Relaxed structures: R-3c LaAlO3(01-12) on I-43d Sc4C3(100)

2 cells of LaAlO3(01-12) on 1 of Sc4C3(100), with [2-201] along [001]; the film is strained by −4.7% and −4.9% in the plane and +4.4% along its normal. The learned potential PET-MAD placed the film on the substrate, for up to three pairs of terminations. DFT then relaxed up to 6 Å on each side of the interface, with the rest of the substrate held and the rest of the film rigid, and the same atoms of each slab alone.

The interface (20 Al, 39 C, 20 La, 60 O and 52 Sc atoms), relaxed in r2SCAN+rVV10:
191
Lattice="7.1939 0 0 0 7.1939 0 0 0 57.6" pbc="T T F"
Sc 4.596 5.799 6.599
Sc 6.258 2.552 7.068
C 6.369 4.834 7.142
C 5.186 0.572 7.477
Sc 0.075 6.89 7.745
Sc 3.023 0.51 8.095
C 0.979 1.895 8.1
C 2.951 5.465 8.268
Sc 3.402 3.326 8.703
Sc 0.572 4.153 8.733
C 5.487 3.534 9.476
Sc 5.117 5.691 9.613
Sc 5.674 1.403 9.778
C 0.059 6.432 9.979
C 3.502 1.034 10.152
Sc 1.334 1.522 10.39
Sc 2.224 5.861 10.462
C 1.806 3.689 10.86
Sc 3.946 3.263 11.53
Sc 6.796 3.943 11.513
C 4.542 5.431 11.847
C 6.366 1.784 11.927
Sc 3.958 0.361 12.232
Sc 6.833 6.833 12.232
C 1.798 0 12.77
Sc 1.437 2.16 13.308
Sc 2.16 5.034 13.308
C 3.597 2.698 13.669
C 0 4.496 13.669
Sc 5.757 2.16 14.031
Sc 5.034 5.034 14.031
C 5.395 0 14.569
Sc 3.236 0.361 15.107
Sc 0.361 6.833 15.107
C 0.899 1.798 15.468
C 2.698 5.395 15.468
Sc 3.236 3.236 15.829
Sc 0.361 3.958 15.829
C 5.395 3.597 16.367
Sc 5.757 1.437 16.905
Sc 5.034 5.757 16.905
C 3.597 0.899 17.267
C 0 6.295 17.267
Sc 1.437 1.437 17.628
Sc 2.16 5.757 17.628
C 1.798 3.597 18.166
Sc 3.958 3.236 18.704
Sc 6.833 3.958 18.704
C 6.295 1.798 19.065
C 4.496 5.395 19.065
Sc 3.958 0.361 19.426
Sc 6.833 6.833 19.426
C 1.798 0 19.964
Sc 1.437 2.16 20.502
Sc 2.16 5.034 20.502
C 3.597 2.698 20.863
C 0 4.496 20.863
Sc 5.757 2.16 21.225
Sc 5.034 5.034 21.225
C 5.395 0 21.763
Sc 3.236 0.361 22.301
Sc 0.361 6.833 22.301
C 0.899 1.798 22.662
C 2.698 5.395 22.662
Sc 3.236 3.236 23.023
Sc 0.361 3.958 23.023
C 5.395 3.597 23.561
Sc 5.757 1.437 24.099
Sc 5.034 5.757 24.099
C 7.184 6.302 24.443
C 3.603 0.894 24.455
Sc 1.466 1.431 24.823
Sc 2.153 5.766 24.781
C 1.779 3.609 25.395
Sc 3.939 3.168 25.948
Sc 6.77 3.974 25.876
C 4.497 5.338 26.217
C 6.221 1.808 26.322
Sc 6.845 6.835 26.596
Sc 3.976 0.259 26.662
C 1.808 0.006 27.055
Sc 2.139 4.974 27.509
Sc 1.231 2.205 27.643
C 0.017 4.645 27.954
C 3.513 2.993 28.21
Sc 5.007 4.943 28.332
Sc 5.768 2.013 28.588
C 5.029 7.112 28.866
Sc 2.987 1.096 29.437
Sc 0.166 6.525 29.455
C 0.578 1.508 29.593
O 3.375 1.619 31.242
O 7.125 5.533 31.156
La 1.463 3.403 31.334
La 5.21 7.178 31.627
O 7.099 3.504 33.084
O 5.163 5.271 33.146
Al 7.015 5.332 33.1
Al 3.364 1.74 33.154
O 3.241 3.548 33.184
O 1.552 1.679 33.259
O 5.205 1.793 33.25
O 1.612 5.388 33.273
O 3.497 7.098 33.284
Al 6.983 1.751 33.44
Al 3.378 5.309 33.412
O 6.871 7.152 33.363
La 1.584 7.122 35.135
O 3.39 1.719 35.201
La 1.595 3.537 35.21
La 5.173 3.537 35.168
O 3.397 5.329 35.249
O 6.965 5.252 35.189
O 6.964 1.806 35.257
La 5.185 7.128 35.266
O 3.591 3.529 37.136
O 7.18 7.125 37.102
O 5.175 1.544 37.223
Al 3.372 1.733 37.181
Al 6.986 1.73 37.204
O 1.584 1.935 37.168
O 6.793 3.524 37.238
O 1.578 5.141 37.223
Al 3.382 5.319 37.211
Al 6.975 5.322 37.177
O 5.181 5.529 37.174
O 3.196 7.121 37.238
O 7.005 1.674 39.152
O 3.34 1.77 39.153
La 1.569 3.526 39.151
La 5.182 3.513 39.153
O 3.408 5.271 39.152
O 6.937 5.367 39.153
La 1.585 7.11 39.153
La 5.166 7.123 39.151
Al 3.37 1.718 41.125
Al 6.967 1.718 41.125
O 5.169 1.9 41.079
O 7.15 3.516 41.065
Al 3.37 5.315 41.125
Al 6.967 5.315 41.125
O 1.572 5.497 41.079
O 3.553 7.113 41.065
O 1.571 1.537 41.169
O 3.189 3.517 41.183
O 5.168 5.134 41.169
O 6.786 7.114 41.183
O 3.401 1.667 43.097
O 6.93 1.763 43.098
La 1.578 3.506 43.098
La 5.159 3.519 43.097
O 6.998 5.264 43.097
O 3.333 5.36 43.098
La 1.562 7.116 43.097
La 5.175 7.103 43.098
O 1.565 1.893 45.024
O 3.546 3.509 45.01
O 5.162 5.49 45.024
O 7.143 7.106 45.01
O 5.161 1.53 45.114
Al 3.363 1.712 45.07
Al 6.96 1.711 45.07
O 6.78 3.51 45.128
O 1.564 5.127 45.114
Al 3.363 5.308 45.07
Al 6.96 5.309 45.07
O 3.183 7.107 45.128
O 7.005 1.653 46.995
O 3.317 1.762 47.049
La 1.553 3.51 47.012
O 3.408 5.25 46.995
O 6.913 5.359 47.049
La 5.15 7.107 47.012
La 5.172 3.489 47.105
La 1.575 7.086 47.105
Al 6.966 1.691 48.811
Al 3.369 5.288 48.811
O 7.101 3.481 48.937
O 3.504 7.078 48.937
O 5.187 1.779 48.981
O 1.59 5.376 48.981
O 1.516 1.636 49.13
O 3.188 3.534 49.093
O 5.113 5.233 49.13
O 6.785 7.13 49.093
Al 3.34 1.718 49.203
Al 6.937 5.315 49.203
La 1.461 3.592 50.755
La 5.058 7.189 50.755
O 3.531 1.521 51.044
O 7.128 5.118 51.044

The strained slab of R-3c LaAlO3(01-12) alone (20 Al, 20 La and 60 O atoms), relaxed in r2SCAN+rVV10:
100
Lattice="7.1939 0 0 0 7.1939 0 0 0 33.6" pbc="T T F"
O 3.216 1.92 6.868
O 6.802 5.527 6.861
La 1.665 3.474 7.176
La 5.254 7.079 7.177
Al 3.4 1.727 8.705
Al 6.996 5.325 8.693
O 5.234 1.755 8.78
O 7.111 3.498 8.792
O 1.638 5.351 8.767
O 3.513 7.095 8.803
O 1.566 1.697 8.957
O 3.298 3.554 8.99
O 5.163 5.294 8.956
O 6.896 7.151 8.988
Al 6.981 1.746 9.105
Al 3.384 5.342 9.105
La 5.176 3.546 10.816
La 1.578 7.142 10.815
O 3.438 1.667 10.862
O 6.931 1.798 10.918
La 1.6 3.527 10.9
O 7.037 5.262 10.861
O 3.332 5.393 10.918
La 5.197 7.123 10.899
Al 3.387 1.725 12.835
O 1.589 1.926 12.809
O 3.588 3.53 12.778
Al 6.984 5.322 12.835
O 5.186 5.523 12.809
O 7.185 7.127 12.778
O 5.18 1.542 12.899
Al 6.98 1.729 12.875
O 6.799 3.523 12.913
O 1.583 5.139 12.899
Al 3.383 5.326 12.875
O 3.202 7.12 12.913
O 7.01 1.673 14.827
O 3.345 1.769 14.828
La 1.574 3.524 14.826
La 5.187 3.511 14.828
O 3.413 5.27 14.827
O 6.942 5.366 14.828
La 1.59 7.108 14.828
La 5.171 7.121 14.826
O 7.155 3.515 16.74
O 3.558 7.112 16.74
O 1.576 1.536 16.844
Al 3.375 1.717 16.8
Al 6.972 1.717 16.8
O 5.174 1.899 16.753
O 5.173 5.133 16.844
Al 3.375 5.314 16.8
Al 6.972 5.314 16.8
O 1.577 5.496 16.753
O 3.195 3.516 16.858
O 6.792 7.113 16.858
O 3.406 1.666 18.772
O 6.935 1.762 18.773
La 1.583 3.505 18.773
La 5.164 3.518 18.772
O 7.003 5.263 18.772
O 3.338 5.359 18.773
La 1.567 7.114 18.772
La 5.18 7.101 18.773
Al 3.369 1.71 20.745
Al 6.965 1.71 20.745
O 1.57 1.892 20.699
O 3.551 3.508 20.685
Al 3.368 5.307 20.745
Al 6.965 5.307 20.745
O 5.168 5.489 20.699
O 7.148 7.105 20.685
O 5.166 1.529 20.789
O 6.785 3.509 20.803
O 1.569 5.126 20.789
O 3.188 7.106 20.803
O 7.01 1.652 22.67
O 3.322 1.76 22.724
La 1.558 3.509 22.687
O 3.413 5.249 22.67
O 6.919 5.357 22.724
La 5.155 7.106 22.687
La 5.178 3.488 22.78
La 1.581 7.085 22.78
Al 6.971 1.69 24.485
Al 3.374 5.287 24.485
O 7.107 3.48 24.612
O 3.51 7.077 24.612
O 5.192 1.778 24.656
O 1.595 5.375 24.656
O 1.522 1.635 24.805
O 3.193 3.532 24.768
O 5.119 5.232 24.805
O 6.79 7.129 24.768
Al 3.346 1.716 24.878
Al 6.943 5.313 24.878
La 1.466 3.591 26.43
La 5.063 7.188 26.43
O 3.537 1.52 26.72
O 7.134 5.117 26.72
